Relaxed structures from a DFT study of the etch step HF(g) → F (on 1 Ti) + H (on 1 O) (HF splitting its H-F bond, starting over Ti and O) on fluorinated anatase TiO2(001), with 4.7 terminal F per nm²

They can include metastable forms and reference structures, such as a clean host or a free molecule. Learned potentials proposed many of the starting structures, and made any amorphous part.

A slab (F13HO66Ti36), relaxed in r2SCAN+rVV10 with the first 57 atoms held:
116
Lattice="11.3252 0 0 0 11.3252 0 0 0 25" pbc="T T F"
F 3.768 4.335 6.008
F 7.544 4.325 6
F 11.319 4.337 6.009
F 3.769 6.906 6.008
F 7.546 6.896 6.016
F 11.319 6.907 6.008
O 3.77 1.609 6.82
O 7.545 1.607 6.821
O 11.318 1.609 6.819
O 3.769 9.633 6.819
O 7.543 9.63 6.817
O 11.321 9.633 6.818
Ti 3.769 3.296 7.407
Ti 7.544 3.295 7.405
Ti 11.319 3.296 7.407
Ti 3.769 7.946 7.407
Ti 7.545 7.944 7.408
Ti 11.32 7.946 7.406
Ti 3.769 11.283 7.59
Ti 7.544 11.28 7.59
Ti 11.319 11.283 7.589
O 1.882 3.5 7.858
O 5.658 3.503 7.857
O 9.432 3.503 7.857
O 1.882 7.74 7.858
O 5.657 7.74 7.858
O 9.433 7.743 7.859
O 1.882 11.284 7.949
O 5.657 11.283 7.949
O 9.432 11.28 7.949
O 3.77 3.715 9.383
O 7.545 3.715 9.383
O 11.32 3.714 9.383
O 3.77 7.529 9.384
O 7.545 7.529 9.384
O 11.32 7.528 9.384
O 3.769 11.283 9.504
O 7.545 11.282 9.504
O 11.319 11.285 9.504
Ti 1.884 3.74 9.813
Ti 5.659 3.74 9.813
Ti 9.433 3.74 9.813
Ti 1.882 7.504 9.814
Ti 5.657 7.505 9.814
Ti 9.433 7.505 9.813
Ti 1.882 11.285 9.899
Ti 5.657 11.286 9.899
Ti 9.432 11.286 9.899
O 1.883 5.622 10.229
O 5.657 5.622 10.229
O 9.433 5.622 10.229
O 1.882 1.847 10.27
O 5.657 1.847 10.27
O 9.431 1.847 10.27
O 1.881 9.396 10.271
O 5.657 9.396 10.271
O 9.433 9.396 10.272
O 1.887 3.742 11.804
O 5.642 3.741 11.809
O 9.432 3.738 11.803
O 1.862 7.502 11.842
O 5.684 7.502 11.838
O 9.433 7.502 11.848
O 1.891 11.287 11.86
O 5.639 11.286 11.862
O 9.431 11.289 11.856
Ti 1.885 1.866 12.202
Ti 5.629 1.865 12.212
Ti 9.423 1.866 12.2
Ti 1.881 5.627 12.258
Ti 5.667 5.629 12.257
Ti 9.434 5.624 12.259
Ti 1.882 9.37 12.281
Ti 5.665 9.369 12.279
Ti 9.436 9.374 12.281
O 3.757 1.876 12.635
O 7.529 1.866 12.596
O 11.316 1.868 12.598
O 3.772 5.631 12.671
O 7.552 5.582 12.678
O 11.318 5.588 12.684
O 3.773 9.371 12.697
O 7.552 9.42 12.708
O 11.32 9.416 12.709
O 1.876 1.874 14.156
O 5.638 1.855 14.167
O 9.423 1.861 14.155
O 1.881 5.431 14.208
O 9.433 5.412 14.213
O 5.671 5.475 14.207
O 5.667 9.53 14.244
O 1.884 9.565 14.242
O 9.438 9.593 14.248
Ti 7.521 1.857 14.499
Ti 11.305 1.865 14.506
Ti 3.734 1.881 14.566
Ti 3.78 5.266 14.641
Ti 7.548 5.206 14.664
Ti 11.322 5.206 14.661
Ti 3.783 9.766 14.675
Ti 7.551 9.818 14.693
Ti 11.324 9.828 14.692
O 3.805 0.131 15.197
O 7.532 0.189 15.246
O 3.826 3.589 15.194
O 0.016 0.198 15.254
O 7.529 3.522 15.255
O 11.318 3.525 15.264
F 3.767 6.318 16.035
F 11.316 6.278 16.036
F 7.565 6.253 16.059
F 7.562 8.831 16.131
F 0.005 8.852 16.138
F 3.752 8.856 16.168
F 2.85 1.758 16.824
H 2.951 0.829 16.851

A slab (F13HO66Ti36), relaxed in r2SCAN+rVV10 with the first 57 atoms held:
116
Lattice="11.3252 0 0 0 11.3252 0 0 0 25" pbc="T T F"
F 3.768 4.335 6.008
F 7.544 4.325 6
F 11.319 4.337 6.009
F 3.769 6.906 6.008
F 7.546 6.896 6.016
F 11.319 6.907 6.008
O 3.77 1.609 6.82
O 7.545 1.607 6.821
O 11.318 1.609 6.819
O 3.769 9.633 6.819
O 7.543 9.63 6.817
O 11.321 9.633 6.818
Ti 3.769 3.296 7.407
Ti 7.544 3.295 7.405
Ti 11.319 3.296 7.407
Ti 3.769 7.946 7.407
Ti 7.545 7.944 7.408
Ti 11.32 7.946 7.406
Ti 3.769 11.283 7.59
Ti 7.544 11.28 7.59
Ti 11.319 11.283 7.589
O 1.882 3.5 7.858
O 5.658 3.503 7.857
O 9.432 3.503 7.857
O 1.882 7.74 7.858
O 5.657 7.74 7.858
O 9.433 7.743 7.859
O 1.882 11.284 7.949
O 5.657 11.283 7.949
O 9.432 11.28 7.949
O 3.77 3.715 9.383
O 7.545 3.715 9.383
O 11.32 3.714 9.383
O 3.77 7.529 9.384
O 7.545 7.529 9.384
O 11.32 7.528 9.384
O 3.769 11.283 9.504
O 7.545 11.282 9.504
O 11.319 11.285 9.504
Ti 1.884 3.74 9.813
Ti 5.659 3.74 9.813
Ti 9.433 3.74 9.813
Ti 1.882 7.504 9.814
Ti 5.657 7.505 9.814
Ti 9.433 7.505 9.813
Ti 1.882 11.285 9.899
Ti 5.657 11.286 9.899
Ti 9.432 11.286 9.899
O 1.883 5.622 10.229
O 5.657 5.622 10.229
O 9.433 5.622 10.229
O 1.882 1.847 10.27
O 5.657 1.847 10.27
O 9.431 1.847 10.27
O 1.881 9.396 10.271
O 5.657 9.396 10.271
O 9.433 9.396 10.272
O 1.91 3.739 11.807
O 5.659 3.739 11.804
O 9.408 3.738 11.809
O 1.88 7.505 11.846
O 9.436 7.505 11.847
O 9.406 11.289 11.849
O 5.66 7.503 11.854
O 1.91 11.29 11.851
O 5.659 11.287 11.858
Ti 1.893 1.871 12.192
Ti 5.658 1.863 12.195
Ti 9.423 1.874 12.19
Ti 1.852 5.63 12.271
Ti 5.656 5.618 12.274
Ti 9.456 5.633 12.273
Ti 1.868 9.381 12.271
Ti 5.658 9.367 12.289
Ti 9.449 9.385 12.269
O 3.776 1.871 12.597
O 7.541 1.872 12.598
O 11.32 1.871 12.574
O 11.322 5.543 12.634
O 11.32 9.462 12.637
O 3.771 5.593 12.706
O 7.547 5.593 12.704
O 3.769 9.414 12.724
O 7.549 9.41 12.729
O 1.878 1.81 14.147
O 9.438 1.791 14.147
O 5.658 1.846 14.161
O 5.66 5.365 14.223
O 1.871 5.455 14.236
O 9.445 5.455 14.235
O 1.856 9.547 14.256
O 5.657 9.587 14.259
O 9.464 9.558 14.262
Ti 3.77 1.843 14.503
Ti 7.545 1.837 14.504
Ti 11.318 1.883 14.464
F 11.311 7.508 14.493
Ti 3.766 5.19 14.664
Ti 7.556 5.187 14.665
Ti -0.001 5.359 14.748
Ti 11.317 9.377 14.711
Ti 3.767 9.81 14.692
Ti 7.546 9.808 14.692
O 11.32 3.549 15.084
O 0.005 0.126 15.31
O 3.753 0.176 15.26
O 7.551 0.173 15.263
O 3.737 3.499 15.259
O 7.586 3.494 15.257
F 3.8 6.243 16.055
F 7.521 6.229 16.063
F 3.753 8.809 16.121
F 7.561 8.794 16.112
H 0.176 0.029 16.255
F 0.004 5.858 16.427
F 0.04 9.181 16.471

A slab (F13HO66Ti36), relaxed in r2SCAN+rVV10 with the first 57 atoms held:
116
Lattice="11.3252 0 0 0 11.3252 0 0 0 25" pbc="T T F"
F 3.768 4.335 6.008
F 7.544 4.325 6
F 11.319 4.337 6.009
F 3.769 6.906 6.008
F 7.546 6.896 6.016
F 11.319 6.907 6.008
O 3.77 1.609 6.82
O 7.545 1.607 6.821
O 11.318 1.609 6.819
O 3.769 9.633 6.819
O 7.543 9.63 6.817
O 11.321 9.633 6.818
Ti 3.769 3.296 7.407
Ti 7.544 3.295 7.405
Ti 11.319 3.296 7.407
Ti 3.769 7.946 7.407
Ti 7.545 7.944 7.408
Ti 11.32 7.946 7.406
Ti 3.769 11.283 7.59
Ti 7.544 11.28 7.59
Ti 11.319 11.283 7.589
O 1.882 3.5 7.858
O 5.658 3.503 7.857
O 9.432 3.503 7.857
O 1.882 7.74 7.858
O 5.657 7.74 7.858
O 9.433 7.743 7.859
O 1.882 11.284 7.949
O 5.657 11.283 7.949
O 9.432 11.28 7.949
O 3.77 3.715 9.383
O 7.545 3.715 9.383
O 11.32 3.714 9.383
O 3.77 7.529 9.384
O 7.545 7.529 9.384
O 11.32 7.528 9.384
O 3.769 11.283 9.504
O 7.545 11.282 9.504
O 11.319 11.285 9.504
Ti 1.884 3.74 9.813
Ti 5.659 3.74 9.813
Ti 9.433 3.74 9.813
Ti 1.882 7.504 9.814
Ti 5.657 7.505 9.814
Ti 9.433 7.505 9.813
Ti 1.882 11.285 9.899
Ti 5.657 11.286 9.899
Ti 9.432 11.286 9.899
O 1.883 5.622 10.229
O 5.657 5.622 10.229
O 9.433 5.622 10.229
O 1.882 1.847 10.27
O 5.657 1.847 10.27
O 9.431 1.847 10.27
O 1.881 9.396 10.271
O 5.657 9.396 10.271
O 9.433 9.396 10.272
O 9.433 3.737 11.809
O 1.836 3.751 11.799
O 5.706 3.75 11.798
O 1.822 7.488 11.824
O 5.721 7.487 11.824
O 9.434 7.5 11.846
O 1.936 11.286 11.877
O 5.608 11.286 11.879
O 9.432 11.294 11.855
Ti 1.955 1.866 12.223
Ti 5.586 1.867 12.224
Ti 9.432 1.862 12.216
Ti 1.785 5.623 12.213
Ti 5.757 5.622 12.213
Ti 9.434 5.631 12.24
Ti 1.911 9.368 12.285
Ti 5.636 9.368 12.285
Ti 9.434 9.387 12.284
O 0.01 1.839 12.612
O 7.528 1.841 12.615
O 3.771 1.98 12.585
O 3.77 5.577 12.587
O 3.772 9.267 12.641
O 7.576 5.559 12.673
O 11.292 5.558 12.672
O 7.548 9.438 12.696
O 11.32 9.437 12.698
O 9.433 1.876 14.174
O 1.921 1.966 14.193
O 5.617 1.981 14.2
O 9.434 5.524 14.24
O 1.858 5.599 14.194
O 5.68 5.584 14.188
O 9.433 9.598 14.237
O 1.881 9.406 14.252
O 5.666 9.393 14.253
Ti 3.77 5.621 14.399
Ti 0.017 1.864 14.488
Ti 7.522 1.869 14.49
O 3.786 0.004 14.625
Ti 3.77 1.779 14.724
Ti 7.564 5.25 14.69
Ti 11.302 5.25 14.691
Ti 3.773 9.554 14.735
Ti 0.006 9.8 14.669
Ti 7.536 9.8 14.671
F 3.768 7.378 14.951
O 0.061 0.182 15.197
O 7.473 0.185 15.193
O 0.001 3.568 15.222
O 7.552 3.57 15.226
O 3.767 3.94 15.241
F 7.511 6.219 16.143
F 7.607 8.813 16.111
F 11.266 8.796 16.099
H 3.554 3.834 16.179
F 0.029 6.201 16.156
F 3.684 1.817 16.513
F 3.772 9.402 16.489

A slab (F13HO66Ti36), relaxed in r2SCAN+rVV10 with the first 57 atoms held:
116
Lattice="11.3252 0 0 0 11.3252 0 0 0 25" pbc="T T F"
F 3.768 4.335 6.008
F 7.544 4.325 6
F 11.319 4.337 6.009
F 3.769 6.906 6.008
F 7.546 6.896 6.016
F 11.319 6.907 6.008
O 3.77 1.609 6.82
O 7.545 1.607 6.821
O 11.318 1.609 6.819
O 3.769 9.633 6.819
O 7.543 9.63 6.817
O 11.321 9.633 6.818
Ti 3.769 3.296 7.407
Ti 7.544 3.295 7.405
Ti 11.319 3.296 7.407
Ti 3.769 7.946 7.407
Ti 7.545 7.944 7.408
Ti 11.32 7.946 7.406
Ti 3.769 11.283 7.59
Ti 7.544 11.28 7.59
Ti 11.319 11.283 7.589
O 1.882 3.5 7.858
O 5.658 3.503 7.857
O 9.432 3.503 7.857
O 1.882 7.74 7.858
O 5.657 7.74 7.858
O 9.433 7.743 7.859
O 1.882 11.284 7.949
O 5.657 11.283 7.949
O 9.432 11.28 7.949
O 3.77 3.715 9.383
O 7.545 3.715 9.383
O 11.32 3.714 9.383
O 3.77 7.529 9.384
O 7.545 7.529 9.384
O 11.32 7.528 9.384
O 3.769 11.283 9.504
O 7.545 11.282 9.504
O 11.319 11.285 9.504
Ti 1.884 3.74 9.813
Ti 5.659 3.74 9.813
Ti 9.433 3.74 9.813
Ti 1.882 7.504 9.814
Ti 5.657 7.505 9.814
Ti 9.433 7.505 9.813
Ti 1.882 11.285 9.899
Ti 5.657 11.286 9.899
Ti 9.432 11.286 9.899
O 1.883 5.622 10.229
O 5.657 5.622 10.229
O 9.433 5.622 10.229
O 1.882 1.847 10.27
O 5.657 1.847 10.27
O 9.431 1.847 10.27
O 1.881 9.396 10.271
O 5.657 9.396 10.271
O 9.433 9.396 10.272
O 1.943 3.742 11.83
O 5.599 3.742 11.831
O 9.432 3.734 11.8
O 1.819 7.516 11.824
O 5.723 7.516 11.824
O 9.433 7.501 11.847
O 1.829 11.275 11.851
O 5.712 11.275 11.851
O 9.433 11.291 11.862
Ti 1.955 1.865 12.224
Ti 5.586 1.865 12.224
Ti 9.433 1.868 12.216
Ti 1.778 9.378 12.235
Ti 5.763 9.379 12.234
Ti 1.915 5.634 12.268
Ti 5.631 5.634 12.268
Ti 9.435 5.608 12.265
Ti 9.433 9.364 12.259
O 3.771 1.731 12.586
O 0.011 1.893 12.612
O 7.529 1.893 12.614
O 3.771 5.745 12.622
O 3.77 9.432 12.604
O 7.545 5.561 12.677
O 11.321 5.561 12.676
O 7.578 9.442 12.694
O 11.288 9.443 12.693
O 1.92 1.757 14.194
O 5.62 1.754 14.197
O 9.433 1.866 14.174
O 9.433 5.403 14.208
O 1.881 5.616 14.229
O 5.661 5.619 14.229
O 1.856 9.414 14.218
O 5.684 9.416 14.217
O 9.433 9.478 14.272
Ti 3.771 9.402 14.412
Ti 0.017 1.855 14.488
Ti 7.523 1.854 14.488
O 3.774 3.702 14.626
Ti 0.007 5.23 14.645
Ti 7.535 5.23 14.646
Ti 3.77 1.926 14.722
Ti 3.772 5.475 14.725
Ti 7.566 9.777 14.716
Ti 11.3 9.776 14.717
F 3.77 7.636 14.949
O 7.554 0.146 15.205
O 11.315 0.146 15.204
O 0.068 3.534 15.21
O 7.472 3.534 15.21
O 3.769 11.097 15.23
F 7.616 6.29 16.035
F 11.251 6.292 16.033
F 0.037 8.882 16.217
F 7.504 8.879 16.215
H 3.709 11.209 16.189
F 3.744 1.885 16.514
F 3.771 5.62 16.48
